Relaxed structures: amorphous Si73Ba27 oxide

A learned potential made each cell by melting and quenching, and DFT then relaxed it at 0 K.

A cell of the glass, with its volume free (Ba10O64Si27), relaxed in r2SCAN+rVV10:
101
Lattice="11.4982 0 0 0 11.4982 0 0 0 11.4982" pbc="T T T"
O 10.584 9.965 0.137
Ba 4.481 5.585 0.192
O 7.548 2.314 0.276
Si 8.573 1.158 0.754
Si 5.981 2.562 0.751
Si 2.052 8.396 0.949
Ba 11.384 5.173 1.031
O 7.709 11.265 0.992
O 2.133 6.819 1.142
O 3.395 9.212 1.421
O 5.622 1.163 1.682
O 5.76 3.82 1.734
Si 11.105 9.985 1.677
O 0.802 8.903 1.854
O 2.526 1.17 2.141
O 0.182 11.431 2.054
O 9.194 1.579 2.198
O 5.723 10.024 2.232
Si 6.546 11.394 2.167
O 9.182 6.689 2.292
O 9.805 9.267 2.339
O 4.946 7.4 2.603
Si 4.565 8.943 2.58
Si 1.321 0.641 3.02
Si 9.579 7.918 3.207
O 1.67 4.34 3.413
O 7.331 0.258 3.517
Ba 6.911 5.552 3.523
Si 8.868 0.834 3.654
Ba 4.226 2.667 3.739
Ba 2.599 6.747 3.794
O 0.63 1.872 3.902
O 10.987 7.604 4.022
O 3.803 9.324 4.01
O 9.929 11.252 4.075
O 1.773 11.029 4.155
O 8.407 8.243 4.303
Si 0.886 3.389 4.421
O 4.331 0.395 4.582
O 8.826 1.953 4.846
O 10.942 4.054 4.792
Si 3.294 10.733 4.751
O 6.436 3.274 4.866
O 4.722 5.717 4.897
Si 10.984 7.574 5.64
Si 7.702 2.814 5.71
O 1.741 3.241 5.859
O 8.532 4.297 5.883
Si 8.435 8.811 5.85
Si 10.093 4.624 6.046
O 1.054 7.745 6.026
O 10.318 6.216 6.149
O 10.078 8.767 6.244
O 7.98 10.258 6.232
Ba 10.379 0.039 6.364
O 3.018 10.407 6.356
Si 4.549 5.819 6.454
O 7.647 7.602 6.596
O 3.49 7.059 6.785
O 3.822 4.432 7
O 7.484 2.066 7.114
Si 2.229 4.088 7.14
O 1.459 5.514 7.225
Si 1.931 7.057 7.213
O 10.701 4.008 7.4
O 5.838 5.941 7.438
O 1.484 0.611 7.737
Si 2.968 11.31 7.712
Si 6.981 7.018 7.938
O 4.179 0.755 8.089
Ba 6.696 11.117 8.202
O 10.757 1.818 8.583
Ba 5.619 3.093 8.593
O 2.134 3.375 8.569
O 1.597 7.814 8.58
O 6.276 8.272 8.699
Si 10.347 3.39 8.84
O 8.099 6.294 8.84
O 2.727 10.221 8.936
Si 0.565 0.933 9.036
O 8.857 3.738 9.289
Si 2.514 8.752 9.536
O 11.393 11.054 9.502
O 8.839 10.247 9.64
O 3.892 7.937 9.778
O 11.434 3.895 9.959
Si 8.163 5.085 10.024
Si 1.504 3.355 10.084
Si 5.406 8.575 10.111
O 1.364 1.693 10.242
O 6.638 4.737 10.33
O 5.35 10.151 10.283
Si 10.038 10.907 10.419
O 1.753 8.944 10.944
O 4.972 2.443 11.011
O 9.689 0.871 11.114
O 9.186 5.637 11.123
O 2.19 4.162 11.224
O 6.014 7.674 11.268
Ba 3.567 0.283 11.425
Ba 8.449 8.136 11.464

A cell of the glass, with its volume free (Ba10O64Si27), relaxed in r2SCAN+rVV10:
101
Lattice="11.6354 0 0 0 11.6354 0 0 0 11.6354" pbc="T T T"
Ba 5.198 4.156 0.03
Si 9.176 7.765 0.04
O 5.603 1.364 0.148
Si 0.562 7.787 0.197
Ba 10.138 3.81 0.321
O 0.731 6.144 0.291
O 8.256 1.835 0.445
O 4.123 10.891 0.391
O 0.335 1.871 0.547
Ba 4.019 8.321 0.542
O 2.105 3.871 0.844
Si 1.818 2.251 0.907
O 9.135 7.851 1.628
O 0.717 8.36 1.718
Ba 10.188 0.428 1.857
O 6.764 4.126 2.135
O 6.513 6.613 2.052
O 8.308 10.369 2.213
O 2.254 1.797 2.426
Ba 5.911 11.232 2.399
O 11.013 4.414 2.473
O 4.86 2.391 2.559
O 4.382 5.325 2.69
Si 8.96 9.025 2.753
O 1.801 5.578 3.035
Si 6.338 2.902 3.178
Si 5.997 5.353 3.151
Si 0.127 8.305 3.236
O 5.42 8.819 3.165
Si 6.56 7.703 3.292
O 10.474 9.312 3.308
Si 3.453 2.26 3.388
O 7.215 1.647 3.545
Si 0.224 5.305 3.451
O 11.277 6.831 3.645
Si 3.165 5.219 3.823
O 7.973 8.304 3.814
O 3.119 3.594 4.221
O 1.302 8.892 4.179
O 6.004 4.02 4.332
O 3.8 1.078 4.446
O 6.215 6.498 4.385
O 10.52 0.537 4.587
O 0.341 4.623 4.943
O 3.507 5.993 5.154
O 2.886 10.552 5.459
O 1.383 1.083 5.606
Si 11.566 0.299 5.741
Si 2.907 0.517 5.689
Si 1.613 9.486 5.664
Ba 4.713 8.259 5.85
Ba 8.143 0.891 5.85
O 0.323 10.381 6.117
Si 11.43 4.698 6.429
O 7.286 10.227 6.38
Ba 4.733 4.16 6.642
O 10.587 6.042 6.634
O 2.188 8.44 6.68
O 10.494 3.389 6.764
O 9.191 8.377 6.921
O 3.717 1.035 7.004
O 10.853 0.79 7.166
O 7.055 3.204 7.377
O 1.077 4.531 7.493
Si 7.91 9.256 7.474
Si 10.127 7.249 7.644
O 4.824 6.432 7.812
Si 10.56 2.21 7.873
O 6.74 8.22 8.006
O 11.394 7.805 8.399
Si 3.06 1.073 8.536
O 1.792 0.177 8.621
O 9.115 2.006 8.551
O 9.048 6.522 8.644
O 2.716 2.738 8.653
Si 7.781 2.955 8.746
Ba 2.291 7.074 8.734
Si 1.325 3.56 8.797
O 8.539 10.114 8.756
Si 5.687 7.296 8.876
O 0.019 2.614 8.994
Ba 0.011 10.218 9.219
O 4.246 0.714 9.598
O 8.331 4.227 9.658
O 6.846 2.167 9.808
Si 8.172 5.841 9.756
O 6.592 6.183 9.757
O 4.726 8.138 9.809
O 1.365 4.556 10.058
Si 8.494 10.318 10.39
O 7.234 11.294 10.769
O 1.638 8.474 10.894
O 8.156 8.794 10.96
O 9.859 10.885 10.965
Si 7.129 1.244 11.133
Si 4.198 0.621 11.235
O 3.337 5.84 11.238
O 8.785 6.227 11.229
O 10.707 8.043 11.236
Si 1.939 5.14 11.5
O 3.018 1.703 11.577

A cell of the glass, with its volume free (Ba10O64Si27), relaxed in r2SCAN+rVV10:
101
Lattice="11.7306 0 0 0 11.7306 0 0 0 11.7306" pbc="T T T"
O 3.948 1.078 0.147
Si 10.945 4.081 0.286
O 3.586 3.671 0.472
O 9.863 3.06 0.833
Si 8.25 2.543 1.035
O 10.806 9.278 0.979
O 11.31 5.365 1.219
O 7.182 7.298 1.205
O 3.646 10.558 1.203
O 7.378 3.837 1.346
O 6.081 9.698 1.465
O 2.187 5.356 1.874
Si 3.457 4.319 1.987
Si 7.133 8.587 2.102
O 8.468 9.495 2.209
Si 4.909 10.534 2.193
O 4.809 5.04 2.318
O 8.433 1.568 2.368
Si 0.677 5.186 2.394
Si 10.037 9.288 2.426
O 1.277 1.048 2.46
O 5.388 0.217 2.801
O 0.414 3.65 2.883
O 2.954 3.151 3.054
Ba 1.639 10.392 3.084
Si 1.462 2.415 3.191
O 10.309 7.905 3.183
O 10.62 10.568 3.27
Ba 7.079 5.278 3.488
O 4.393 9.63 3.486
O 0.395 6.139 3.648
O 6.631 8.284 3.658
Si 8.479 1.896 3.946
O 8.759 3.409 4.328
Si 5.735 0.448 4.403
Si 11.387 7.448 4.354
Si 5.616 9.223 4.524
O 9.584 0.888 4.633
O 7.04 1.392 4.609
O 0.681 8.634 4.67
O 1.207 2.331 4.826
Si 10.427 11.244 4.782
O 6.299 10.658 4.904
O 0.258 11.637 5.242
O 4.508 0.873 5.293
Ba 10.889 4.366 5.492
O 5.461 5.076 5.525
O 10.634 6.901 5.647
O 5.048 8.479 5.806
O 9.784 10.305 5.881
Si 0.832 1.253 6.018
Ba 3.54 3.299 5.954
O 11.257 1.93 6.748
O 2.086 1.159 6.946
O 1.342 4.762 7.007
O 7.674 4.847 7.008
Si 6.068 5.262 6.964
Ba 7.844 11.61 7.137
Ba 11.526 8.89 7.172
Si 5.488 8.301 7.382
O 5.987 6.769 7.589
O 6.53 9.423 7.838
Ba 3.92 11.413 7.776
O 9.768 3.558 8.001
O 5.315 4.202 8.005
O 6.003 1.592 8.136
Si 10.571 2.117 8.21
O 4.107 8.578 8.216
Si 8.473 4.477 8.369
Si 1.328 5.542 8.381
O 1.611 10.311 8.431
O 2.506 6.636 8.547
O 9.645 0.921 8.652
O 11.599 6.335 8.705
Si 5.995 2.968 8.905
O 8.978 5.9 8.998
O 0.024 2.3 9.317
O 7.434 3.692 9.346
Si 3.419 7.668 9.43
O 1.474 4.573 9.679
Si 10.394 6.127 9.788
Si 1.497 9.909 9.957
O 2.553 2.289 10.131
Si 1.15 3.09 10.165
O 5.119 2.952 10.292
O 4.605 7.141 10.344
O 2.35 8.562 10.294
O 11.64 9.62 10.283
O 4.532 10.74 10.343
Ba 6.529 9.143 10.507
O 10.498 4.747 10.611
O 9.068 9.783 10.747
O 10.297 7.401 10.764
O 1.967 11.078 11.035
Si 3.819 2.488 11.14
Si 10.387 8.987 11.122
Ba 10.144 0.515 11.209
Si 3.545 11.291 11.446
O 7.994 1.579 11.532
Ba 5.94 5.326 11.612
O 0.547 3.176 11.679
